ZnIn4P4Te (R3m)

ZnIn4P4Te was built from ZnIn4P4S (R3m; itself a constructed crystal) by replacing S by Te.

Method
The geometry is from r2SCAN (VASP, 520 eV cutoff) under symmetry constraints. Single-point runs followed with the hybrid HSE06 (VASP). Values from PBEsol (VASP) and the machine-learned potential SevenNet-0 follow a separate relaxation.

Computing times, on virtual CPUs of a shared Intel Xeon server
Method | k-points | One run
r2SCAN (VASP) | 7×7×7 | 4.9 min on 16 CPUs
PBEsol (VASP) | 7×7×7 | 3.8 min on 2 CPUs
SCAN (VASP) | 7×7×7 | 19 min on 6 CPUs
MGGAC (VASP) | 7×7×7 | 5.7 min on 6 CPUs
HSE06 (VASP) | 4×4×4 | 18 min on 16 CPUs
SevenNet-0 | n/a | under 1 s on 1 CPU
One run is the wall time to compute the 10-atom cell from scratch, at fixed geometry with those k-points, plus any analysis of its bands, orbitals and charges, which differs between methods.

Spin-orbit coupling is left out of the properties listed below, though the crystal holds Te. The formation energy's elemental references include orthorhombic P.

Structure
The crystal is trigonal (R3m). Its primitive cell in extended XYZ format, in Å:
10
Lattice="2.1 3.6373 0 -2.1 3.6373 0 0 -2.4249 17.1885" pbc="T T T"
P 0 4.85 14.628
P 0 4.85 4.437
P 0 2.425 11.232
P 0 0 7.836
Te 0 2.425 0.797
Zn 0 4.85 16.94
In 0 4.85 7.016
In 0 2.425 13.809
In 0 2.425 3.622
In 0 0 10.414

Zn has 1 P at 2.31 and 3 Te at 2.64 Å.

Properties
Band gap (eV): r2SCAN gives 0.83, HSE06 gives 1.22, PBEsol gives 0.40
Formation energy (eV/atom): r2SCAN gives −0.402, PBEsol gives −0.235, SevenNet-0 gives −0.264
Volume per atom (Å³): r2SCAN gives 26.26, PBEsol gives 25.88, SevenNet-0 gives 27.04
Bulk modulus (GPa): SevenNet-0 gives 53
Harmonic-mean electron mass (m_e): r2SCAN gives 0.079, PBEsol gives 0.045
Harmonic-mean hole mass (m_e): r2SCAN gives 0.20, PBEsol gives 0.13

In r2SCAN the gap is direct; the valence edge is mainly P p and Te p; the conduction edge is mainly In s and P s.

Stability
At 0 K, SevenNet-0 finds no imaginary vibration in a supercell of 40 atoms.